Relaxed structures from a DFT study of one Zn atom on free-standing monolayer h-BN with a 21.8° tilt boundary of pentagons and heptagons, with B-B bonds

They can include metastable forms and reference structures, such as a clean host or a free molecule. Learned potentials proposed many of the starting structures, and made any amorphous part.

A slab (B48N48Zn), relaxed in r2SCAN+rVV10:
97
Lattice="13.252 0 0 0 19.331 0 0 0 14" pbc="T T F"
N 3.421 9.651 4.524
N 10.047 9.651 4.523
B 4.284 10.76 4.63
B 10.91 10.76 4.629
B 4.284 8.548 4.681
B 10.91 8.548 4.678
N 5.657 8.94 4.72
N 12.283 8.94 4.717
N 5.657 10.369 4.688
N 12.283 10.369 4.686
B 2.027 9.655 4.786
B 8.653 9.655 4.786
N 3.792 12.054 4.838
N 10.418 12.053 4.837
N 3.792 7.264 4.941
N 10.418 7.264 4.938
N 1.458 11.019 4.916
N 8.084 11.019 4.918
B 0.048 11.34 4.903
B 6.674 11.341 4.905
B 0.048 7.977 4.968
B 6.674 7.976 4.97
N 1.458 8.298 4.971
N 8.084 8.298 4.971
B 2.367 12.18 4.991
B 8.993 12.18 4.992
B 2.366 7.14 5.088
B 8.992 7.14 5.087
N 6.179 12.719 5.083
N 12.805 12.719 5.08
B 4.767 13.065 5.11
B 11.393 13.065 5.108
B 4.767 6.259 5.231
B 11.393 6.259 5.227
N 6.179 6.604 5.192
N 12.806 6.604 5.189
N 1.897 13.517 5.264
N 8.523 13.517 5.266
B 0.485 13.793 5.322
B 7.111 13.793 5.326
B 0.485 5.533 5.447
B 7.111 5.533 5.449
N 1.897 5.809 5.391
N 8.523 5.809 5.39
N 4.286 14.381 5.431
N 10.912 14.382 5.428
B 2.85 14.583 5.502
B 9.476 14.583 5.503
B 2.85 4.745 5.638
B 9.476 4.744 5.635
N 4.286 4.947 5.568
N 10.912 4.947 5.564
N 0.016 15.134 5.613
N 6.642 15.133 5.621
N 0.016 4.194 5.743
N 6.642 4.193 5.747
B 5.236 15.443 5.685
B 11.863 15.444 5.676
B 5.237 3.882 5.808
B 11.863 3.883 5.803
N 2.371 15.89 5.859
N 8.997 15.889 5.862
B 0.95 16.186 5.907
B 7.576 16.185 5.917
B 0.95 3.138 6.027
B 7.576 3.138 6.029
N 2.371 3.437 5.991
N 8.997 3.436 5.988
N 4.773 16.778 6.001
N 11.399 16.78 5.987
N 4.772 2.542 6.1
N 11.399 2.543 6.092
B 3.345 16.907 6.165
B 9.971 16.908 6.16
N 0.466 17.535 6.218
N 7.092 17.532 6.235
B 5.682 17.917 6.21
B 12.309 17.919 6.195
B 5.682 1.397 6.266
B 12.309 1.399 6.256
N 0.466 1.783 6.304
N 7.092 1.782 6.309
B 3.345 2.41 6.267
B 9.971 2.41 6.261
N 5.133 19.32 6.373
N 11.759 19.322 6.357
B 1.462 0.816 6.614
B 8.089 0.816 6.615
N 2.859 18.14 6.627
N 9.488 18.141 6.625
B 1.461 18.488 6.571
B 8.088 18.487 6.577
B 3.692 19.317 6.601
B 10.319 19.318 6.593
N 2.86 1.161 6.688
N 9.488 1.161 6.683
Zn 11.88 17.592 9.477

A slab (B48N48Zn), relaxed in r2SCAN+rVV10:
97
Lattice="13.252 0 0 0 19.331 0 0 0 14" pbc="T T F"
N 3.38 9.657 4.676
N 10.006 9.657 4.675
B 4.243 8.554 4.834
B 10.869 8.554 4.832
N 5.616 10.375 4.838
N 12.242 10.376 4.834
B 4.243 10.767 4.779
B 10.869 10.767 4.776
N 5.616 8.947 4.873
N 12.242 8.947 4.869
B 1.985 9.662 4.935
B 8.611 9.662 4.937
B 0.007 11.348 5.046
N 3.751 12.061 4.983
N 10.377 12.061 4.98
N 3.751 7.271 5.094
N 10.377 7.271 5.091
B 0.007 7.982 5.117
B 6.633 7.983 5.122
N 1.417 8.304 5.12
N 8.043 8.304 5.123
N 1.417 11.027 5.061
N 8.043 11.027 5.064
B 6.633 11.348 5.051
B 2.325 12.189 5.134
B 8.951 12.188 5.134
B 2.325 7.145 5.237
B 8.951 7.146 5.239
N 6.138 12.727 5.225
N 12.764 12.728 5.219
B 11.352 13.073 5.247
N 6.138 6.611 5.343
N 12.765 6.609 5.336
B 4.726 13.073 5.252
B 4.726 6.265 5.381
B 11.352 6.264 5.375
N 1.856 13.527 5.402
N 8.482 13.525 5.405
N 1.856 5.814 5.535
N 8.482 5.815 5.539
B 0.444 13.803 5.458
B 7.07 13.802 5.466
B 0.444 5.537 5.588
B 7.07 5.539 5.598
N 4.245 14.391 5.571
N 10.871 14.391 5.564
B 2.809 14.593 5.641
B 9.435 14.592 5.64
N 4.245 4.951 5.714
N 10.871 4.951 5.707
N 13.227 15.145 5.746
B 2.809 4.748 5.781
B 9.435 4.749 5.781
N 6.601 15.143 5.759
B 5.195 15.453 5.823
B 11.821 15.453 5.814
B 11.822 3.886 5.942
N 6.601 4.199 5.894
N 13.227 4.195 5.878
B 5.195 3.887 5.953
N 2.33 15.9 6
N 8.956 15.898 6.002
B 0.909 16.197 6.045
N 2.33 3.439 6.131
N 8.956 3.441 6.134
B 7.535 16.194 6.057
N 4.732 16.788 6.14
N 11.357 16.787 6.133
N 4.732 2.546 6.243
N 11.357 2.547 6.235
B 0.909 3.139 6.162
B 7.535 3.143 6.176
B 3.304 16.916 6.309
B 9.93 16.915 6.307
B 12.266 17.924 6.341
B 5.643 1.403 6.412
B 12.267 1.404 6.4
N 0.424 1.785 6.441
B 3.304 2.413 6.411
B 9.93 2.415 6.41
N 0.424 17.543 6.364
N 7.052 17.54 6.378
B 5.642 17.925 6.352
N 7.052 1.788 6.457
N 5.094 19.327 6.519
N 11.719 19.326 6.518
B 1.419 18.491 6.743
B 8.048 18.493 6.727
B 1.419 0.822 6.783
B 8.048 0.822 6.767
N 2.822 1.166 6.84
N 9.447 1.167 6.838
N 2.822 18.147 6.781
N 9.447 18.146 6.779
B 3.653 19.323 6.75
B 10.278 19.323 6.752
Zn 0.738 19.268 9.325

A slab (B48N48Zn), relaxed in r2SCAN+rVV10:
97
Lattice="13.252 0 0 0 19.331 0 0 0 14" pbc="T T F"
N 3.396 9.669 4.682
N 10.02 9.669 4.674
B 4.259 8.562 4.799
B 10.884 8.561 4.782
N 12.257 8.953 4.832
B 4.259 10.774 4.824
B 10.884 10.774 4.815
N 5.631 8.954 4.856
B 2 9.667 4.93
B 8.626 9.667 4.936
N 5.631 10.381 4.871
N 12.257 10.381 4.853
N 3.766 7.27 5.009
N 10.392 7.269 4.994
B 2.34 7.142 5.15
B 0.022 7.982 5.05
B 6.649 7.983 5.069
N 1.431 8.303 5.065
N 8.058 8.304 5.076
N 1.432 11.028 5.094
N 8.058 11.026 5.108
B 0.022 11.349 5.088
B 6.649 11.348 5.105
N 3.767 12.061 5.06
N 10.392 12.059 5.06
N 12.78 6.603 5.229
B 8.967 7.143 5.15
B 2.34 12.187 5.199
B 8.967 12.185 5.209
B 4.741 6.259 5.278
B 11.367 6.257 5.26
N 6.154 6.605 5.25
N 6.154 12.722 5.309
N 12.78 12.724 5.292
B 4.742 13.069 5.34
B 11.367 13.069 5.332
N 1.871 5.805 5.417
N 8.497 5.806 5.424
B 0.459 5.528 5.469
B 7.085 5.53 5.487
N 1.871 13.522 5.483
N 8.497 13.518 5.498
B 0.459 13.798 5.537
N 4.26 4.941 5.592
N 10.886 4.94 5.578
B 7.085 13.795 5.556
B 2.824 4.739 5.658
B 9.45 4.74 5.656
N 4.26 14.384 5.662
N 10.886 14.383 5.657
B 2.824 14.587 5.726
B 9.45 14.585 5.733
B 5.211 3.879 5.84
B 11.837 3.878 5.822
N 6.616 4.19 5.777
N 13.242 4.186 5.755
N 6.616 15.136 5.847
N 13.242 15.14 5.824
B 5.211 15.448 5.904
B 11.837 15.448 5.891
N 2.345 3.432 6.012
N 8.971 3.433 6.014
N 4.747 2.543 6.149
N 11.372 2.543 6.135
B 0.924 3.134 6.052
B 7.551 3.137 6.069
N 2.345 15.896 6.075
N 8.972 15.893 6.085
B 0.924 16.195 6.109
B 7.551 16.19 6.131
N 4.747 16.787 6.199
N 11.372 16.786 6.189
B 12.282 1.405 6.333
B 3.319 2.413 6.316
B 9.946 2.415 6.311
B 5.657 1.405 6.351
N 0.439 1.786 6.361
N 7.067 1.79 6.381
B 3.319 16.919 6.365
B 9.946 16.917 6.366
N 0.439 17.546 6.398
N 7.067 17.543 6.421
B 5.658 17.928 6.38
B 12.282 17.927 6.363
N 5.109 0.002 6.503
N 11.734 0.002 6.495
B 3.668 0.004 6.734
B 10.293 0.004 6.732
B 1.433 0.835 6.733
B 8.064 0.834 6.72
B 8.064 18.506 6.74
N 2.836 1.18 6.78
N 9.463 1.181 6.775
N 2.837 18.161 6.806
N 9.463 18.159 6.805
B 1.434 18.505 6.752
Zn 0.752 0.033 9.326

A slab (B48N48Zn), relaxed in r2SCAN+rVV10:
97
Lattice="13.252 0 0 0 19.331 0 0 0 14" pbc="T T F"
Zn 2.267 19.213 5.356
N 3.387 9.655 6.484
N 10.013 9.655 6.491
B 4.25 8.55 6.625
B 10.876 8.55 6.63
B 4.25 10.764 6.601
B 10.876 10.763 6.606
N 5.622 8.943 6.671
N 12.249 8.943 6.671
B 1.992 9.657 6.743
N 5.622 10.371 6.656
N 12.249 10.371 6.656
B 8.618 9.657 6.75
N 3.758 12.055 6.82
N 10.384 12.055 6.826
N 3.758 7.263 6.866
N 10.384 7.264 6.874
B 0.014 7.975 6.907
B 6.64 7.976 6.911
N 1.424 8.296 6.91
N 8.049 8.297 6.918
N 1.424 11.021 6.887
N 8.049 11.02 6.893
B 0.014 11.342 6.878
B 6.64 11.342 6.881
B 2.332 7.136 7.012
B 8.958 7.138 7.023
B 2.333 12.182 6.972
B 8.958 12.181 6.978
B 4.733 6.254 7.148
N 6.145 6.601 7.116
N 12.772 6.601 7.115
N 6.145 12.719 7.069
N 12.772 12.719 7.066
B 4.732 13.065 7.097
B 11.359 13.065 7.099
B 11.359 6.255 7.154
N 1.863 5.803 7.302
N 8.489 5.806 7.315
N 1.863 13.518 7.253
N 8.488 13.516 7.258
B 0.451 13.793 7.313
B 7.076 13.793 7.316
B 0.451 5.527 7.364
B 7.076 5.529 7.37
N 4.251 14.381 7.423
N 10.878 14.38 7.425
B 2.816 4.736 7.544
N 4.252 4.939 7.474
N 10.878 4.942 7.486
B 2.816 14.583 7.495
B 9.442 14.582 7.498
B 9.442 4.74 7.558
N 6.607 15.133 7.611
N 13.234 15.133 7.611
B 5.202 3.876 7.722
B 11.829 3.878 7.727
N 6.608 4.188 7.665
N 13.234 4.187 7.661
B 5.202 15.443 7.675
B 11.829 15.443 7.674
B 0.916 3.133 7.948
N 2.337 3.429 7.901
N 8.963 3.433 7.914
N 2.337 15.889 7.86
N 8.963 15.888 7.857
B 0.916 16.184 7.91
B 7.542 16.185 7.906
N 4.738 2.538 8.024
N 11.365 2.54 8.028
B 7.542 3.135 7.955
N 4.738 16.778 7.991
N 11.365 16.778 7.986
B 5.648 1.397 8.208
B 12.274 1.397 8.207
N 0.432 1.781 8.246
N 7.058 1.782 8.248
B 3.311 2.407 8.194
B 9.937 2.409 8.198
B 3.311 16.907 8.165
B 9.937 16.908 8.154
N 0.432 17.532 8.223
N 7.058 17.534 8.216
B 5.648 17.918 8.187
B 12.274 17.918 8.185
N 5.098 19.322 8.339
N 11.725 19.322 8.332
B 1.429 0.819 8.57
B 8.054 0.819 8.568
N 2.828 1.166 8.644
N 9.453 1.166 8.634
N 2.828 18.141 8.634
N 9.453 18.144 8.608
B 1.429 18.49 8.561
B 8.054 18.491 8.551
B 3.659 19.32 8.58
B 10.284 19.321 8.563

A slab (B48N48Zn), relaxed in r2SCAN+rVV10:
97
Lattice="13.252 0 0 0 19.331 0 0 0 14" pbc="T T F"
Zn 2.251 19.278 5.352
N 3.391 9.672 6.477
N 10.017 9.672 6.477
B 4.254 8.563 6.585
B 10.88 8.563 6.585
N 5.626 8.954 6.641
N 12.253 8.954 6.642
B 4.253 10.776 6.628
B 10.88 10.776 6.628
B 1.996 9.668 6.737
B 8.622 9.668 6.737
N 5.626 10.383 6.668
N 12.253 10.383 6.669
N 3.762 7.269 6.793
N 10.388 7.27 6.793
B 2.336 7.142 6.946
B 8.962 7.143 6.946
B 0.018 7.982 6.857
B 6.644 7.983 6.857
N 1.428 8.304 6.87
N 8.054 8.304 6.87
N 1.428 11.027 6.916
N 8.054 11.027 6.916
B 0.018 11.348 6.913
B 6.644 11.348 6.912
N 3.762 12.061 6.88
N 10.388 12.06 6.882
N 6.149 6.604 7.035
N 12.775 6.604 7.036
B 2.336 12.186 7.027
B 8.962 12.186 7.028
B 4.737 6.258 7.063
B 11.363 6.258 7.064
N 6.149 12.722 7.127
N 12.776 12.722 7.128
N 1.867 5.805 7.218
N 8.492 5.806 7.219
B 4.737 13.068 7.163
B 11.363 13.067 7.166
B 0.455 5.529 7.278
B 7.08 5.529 7.277
N 1.867 13.519 7.322
N 8.492 13.518 7.324
N 4.255 4.941 7.383
N 10.882 4.941 7.384
B 0.455 13.794 7.381
B 7.081 13.794 7.38
B 2.82 4.738 7.455
B 9.446 4.74 7.456
N 4.255 14.382 7.494
N 10.882 14.381 7.497
B 5.206 3.879 7.635
B 11.833 3.879 7.636
N 6.611 4.189 7.57
N 13.238 4.189 7.572
B 2.82 14.585 7.565
B 9.446 14.583 7.567
N 6.612 15.134 7.675
N 13.238 15.134 7.677
B 5.206 15.446 7.736
B 11.833 15.445 7.738
N 2.341 3.432 7.818
N 8.967 3.434 7.816
B 0.92 3.138 7.871
B 7.546 3.138 7.867
N 2.341 15.893 7.92
N 8.967 15.891 7.92
N 4.742 2.544 7.954
N 11.369 2.545 7.952
B 0.92 16.189 7.963
B 7.546 16.189 7.96
N 4.742 16.785 8.033
N 11.369 16.784 8.032
B 3.315 2.416 8.127
B 9.941 2.416 8.118
B 5.652 1.406 8.159
B 12.278 1.406 8.159
N 0.436 1.791 8.192
N 7.062 1.79 8.184
B 3.315 16.917 8.206
B 9.941 16.916 8.199
N 7.062 17.543 8.245
B 5.652 17.928 8.205
B 12.279 17.928 8.206
N 5.102 0.004 8.324
N 11.729 0.003 8.318
N 0.436 17.543 8.253
B 10.288 0.006 8.547
B 1.433 0.837 8.537
B 8.058 0.836 8.527
B 3.663 0.007 8.566
N 2.832 1.185 8.603
N 9.456 1.183 8.581
N 2.832 18.161 8.648
N 9.457 18.162 8.627
B 1.433 18.507 8.568
B 8.058 18.508 8.558

A slab (B48N48Zn), relaxed in r2SCAN+rVV10:
97
Lattice="13.252 0 0 0 19.331 0 0 0 14" pbc="T T F"
Zn 2.268 0.021 5.354
N 3.38 9.662 6.483
N 10.005 9.662 6.478
B 4.242 8.557 6.623
B 10.868 8.557 6.619
N 12.241 10.378 6.648
B 4.242 10.771 6.601
B 10.868 10.771 6.596
N 5.615 8.95 6.668
N 12.241 8.949 6.662
B 1.985 9.664 6.741
B 8.611 9.664 6.74
N 5.615 10.378 6.654
N 3.75 12.062 6.82
N 10.376 12.061 6.819
N 3.75 7.27 6.864
N 10.377 7.27 6.863
B 0.006 7.982 6.901
B 6.632 7.982 6.904
N 1.416 8.304 6.908
N 8.042 8.304 6.909
N 1.416 11.027 6.885
N 8.042 11.027 6.886
B 0.006 11.348 6.874
B 6.632 11.348 6.877
B 2.325 7.144 7.01
B 8.951 7.144 7.011
B 2.325 12.188 6.971
B 8.951 12.187 6.972
B 4.725 6.261 7.142
B 11.352 6.262 7.142
N 6.138 6.608 7.109
N 12.764 6.608 7.107
N 6.138 12.725 7.065
N 12.764 12.725 7.064
B 4.725 13.072 7.096
B 11.351 13.071 7.097
N 1.855 5.81 7.298
N 8.481 5.811 7.3
N 1.855 13.523 7.252
N 8.481 13.522 7.255
B 0.443 13.799 7.311
B 7.069 13.799 7.312
B 0.443 5.534 7.357
B 7.069 5.534 7.358
N 4.244 14.387 7.421
N 10.87 14.386 7.425
B 2.808 4.743 7.539
B 9.435 4.745 7.542
N 4.244 4.946 7.467
N 10.87 4.947 7.47
B 2.808 14.59 7.493
B 9.435 14.588 7.496
N 6.6 15.14 7.605
N 13.227 15.139 7.607
B 5.195 3.883 7.714
B 11.821 3.884 7.716
N 6.6 4.194 7.652
N 13.227 4.194 7.654
B 5.195 15.45 7.669
B 11.821 15.449 7.671
B 0.908 3.141 7.945
B 7.534 3.141 7.942
N 2.33 3.436 7.898
N 8.955 3.439 7.899
N 2.33 15.897 7.852
N 8.955 15.894 7.852
B 0.908 16.192 7.902
B 7.534 16.192 7.899
N 4.73 2.546 8.02
N 11.357 2.547 8.018
N 4.73 16.786 7.981
N 11.358 16.785 7.979
B 9.93 16.915 8.146
B 5.641 1.404 8.202
B 12.267 1.404 8.2
N 0.425 1.789 8.244
N 7.05 1.789 8.239
B 3.304 2.415 8.193
B 9.93 2.416 8.186
B 3.304 16.915 8.154
N 0.425 17.541 8.213
N 7.05 17.541 8.207
B 5.64 17.925 8.178
B 12.267 17.925 8.177
N 5.09 -0.002 8.332
N 11.718 -0.002 8.324
B 8.047 18.499 8.542
B 1.422 0.827 8.567
B 8.047 0.827 8.559
N 2.821 1.175 8.646
N 9.446 1.173 8.624
N 2.82 18.15 8.621
N 9.445 18.152 8.599
B 1.421 18.498 8.551
B 3.652 19.328 8.574
B 10.277 19.328 8.554

A slab (B48N48Zn), relaxed in r2SCAN+rVV10:
97
Lattice="13.252 0 0 0 19.331 0 0 0 14" pbc="T T F"
Zn 2.186 0.033 5.363
N 3.397 9.663 6.459
N 10.022 9.663 6.455
B 4.26 8.557 6.601
B 10.885 8.557 6.597
N 12.259 8.95 6.641
N 5.633 8.95 6.648
N 5.633 10.379 6.637
N 12.259 10.38 6.629
B 4.26 10.772 6.583
B 10.885 10.772 6.578
B 2.003 9.665 6.722
B 8.629 9.665 6.723
N 3.768 7.271 6.847
N 10.394 7.271 6.846
N 3.768 12.062 6.81
N 10.394 12.062 6.809
B 0.024 7.984 6.885
B 6.65 7.984 6.889
N 1.434 8.305 6.891
N 8.06 8.305 6.894
N 1.434 11.027 6.872
N 8.06 11.027 6.875
B 0.024 11.349 6.861
B 6.65 11.348 6.867
B 2.342 7.145 6.997
B 8.969 7.146 6.999
B 2.342 12.188 6.963
B 8.969 12.187 6.966
B 4.743 6.264 7.135
B 11.369 6.264 7.134
N 6.155 6.61 7.1
N 12.782 6.609 7.097
N 6.155 12.724 7.063
N 12.782 12.725 7.059
B 4.743 13.071 7.093
B 11.369 13.07 7.093
N 1.873 5.813 7.295
N 8.499 5.814 7.298
N 1.873 13.522 7.252
N 8.499 13.52 7.257
B 0.461 13.797 7.313
B 7.087 13.797 7.316
B 0.461 5.537 7.354
B 7.087 5.538 7.356
N 4.262 14.385 7.424
N 10.888 14.384 7.427
B 2.826 4.747 7.541
B 9.452 4.749 7.544
N 4.262 4.95 7.469
N 10.888 4.952 7.473
B 2.826 14.588 7.496
B 9.452 14.585 7.501
N 6.618 15.136 7.615
N 13.244 15.136 7.615
B 5.212 3.887 7.716
B 11.839 3.888 7.719
N 6.618 4.198 7.655
N 13.244 4.198 7.656
B 5.212 15.447 7.677
B 11.839 15.446 7.679
B 0.926 3.144 7.947
B 7.552 3.144 7.944
N 2.347 3.44 7.901
N 8.973 3.443 7.902
N 2.347 15.894 7.859
N 8.973 15.891 7.863
B 0.926 16.189 7.91
B 7.552 16.189 7.909
N 4.748 2.549 8.019
N 11.375 2.55 8.021
N 4.748 16.784 7.988
N 11.375 16.783 7.99
B 5.658 1.406 8.199
B 12.285 1.406 8.201
N 0.442 1.792 8.243
N 7.068 1.791 8.236
B 3.321 2.417 8.19
B 9.947 2.418 8.186
B 3.321 16.914 8.159
B 9.947 16.913 8.156
N 0.442 17.538 8.22
N 7.068 17.539 8.213
B 5.658 17.924 8.182
B 12.284 17.924 8.184
N 5.108 -0.001 8.329
N 11.736 -0.001 8.326
B 1.439 18.499 8.547
B 8.064 18.499 8.542
B 1.439 0.828 8.559
B 8.064 0.828 8.554
N 2.838 1.175 8.637
N 9.463 1.174 8.619
N 2.838 18.151 8.618
N 9.463 18.152 8.601
B 3.67 19.329 8.568
B 10.294 19.329 8.553

A slab (B48N48Zn), relaxed in r2SCAN+rVV10:
97
Lattice="13.252 0 0 0 19.331 0 0 0 14" pbc="T T F"
Zn 2.168 0.174 5.355
N 3.393 9.669 6.483
N 10.019 9.669 6.479
B 4.256 8.561 6.599
B 10.882 8.561 6.597
B 4.256 10.774 6.629
B 10.882 10.774 6.627
N 5.629 8.952 6.651
N 12.256 8.952 6.652
B 1.999 9.666 6.749
B 8.625 9.666 6.745
N 5.629 10.381 6.671
N 12.256 10.382 6.67
N 3.764 7.269 6.819
N 10.391 7.269 6.818
B 0.021 7.982 6.879
B 6.646 7.982 6.876
N 1.431 8.304 6.892
N 8.056 8.304 6.888
N 1.431 11.025 6.925
N 8.057 11.025 6.922
B 0.021 11.347 6.919
B 6.647 11.347 6.917
N 3.764 12.059 6.881
N 10.391 12.059 6.88
B 2.339 7.143 6.974
B 8.965 7.143 6.971
B 2.339 12.184 7.032
B 8.965 12.184 7.031
B 4.739 6.259 7.094
B 11.366 6.259 7.095
N 6.152 6.605 7.063
N 12.778 6.605 7.066
N 6.152 12.72 7.13
N 12.778 12.72 7.133
B 4.739 13.066 7.167
B 11.366 13.065 7.168
B 0.458 5.532 7.314
B 7.083 5.531 7.309
N 1.869 5.807 7.255
N 8.495 5.808 7.25
N 1.87 13.516 7.329
N 8.496 13.515 7.329
N 4.258 4.943 7.42
N 10.885 4.944 7.419
B 0.458 13.792 7.387
B 7.083 13.792 7.386
B 2.823 4.741 7.495
B 9.449 4.742 7.489
N 4.258 14.379 7.501
N 10.885 14.378 7.504
N 6.614 4.191 7.604
N 13.241 4.192 7.611
B 2.823 14.582 7.571
B 9.449 14.581 7.573
B 5.208 3.881 7.67
B 11.835 3.882 7.671
N 6.614 15.132 7.682
N 13.241 15.132 7.684
B 5.209 15.443 7.743
B 11.835 15.442 7.746
N 8.969 3.435 7.847
B 0.922 3.14 7.91
B 7.548 3.139 7.897
N 2.344 3.436 7.859
N 2.344 15.89 7.925
N 8.969 15.888 7.927
N 4.744 2.546 7.987
N 11.372 2.546 7.982
B 0.922 16.187 7.969
B 7.548 16.187 7.967
N 4.745 16.782 8.04
N 11.371 16.781 8.041
B 9.944 2.416 8.145
B 5.654 1.406 8.183
B 12.281 1.406 8.185
N 0.438 1.793 8.225
N 7.064 1.79 8.208
B 3.318 2.417 8.162
B 3.318 16.915 8.208
B 9.944 16.913 8.206
B 5.654 17.925 8.215
B 12.281 17.925 8.216
N 5.105 0.002 8.338
N 11.732 0.001 8.334
N 0.439 17.54 8.259
N 7.064 17.54 8.253
B 8.061 0.833 8.543
B 3.666 0.004 8.577
B 10.291 0.004 8.56
B 1.435 0.834 8.559
N 2.835 1.183 8.628
N 9.459 1.18 8.599
N 2.834 18.159 8.645
N 9.459 18.159 8.633
B 1.435 18.505 8.573
B 8.061 18.505 8.567
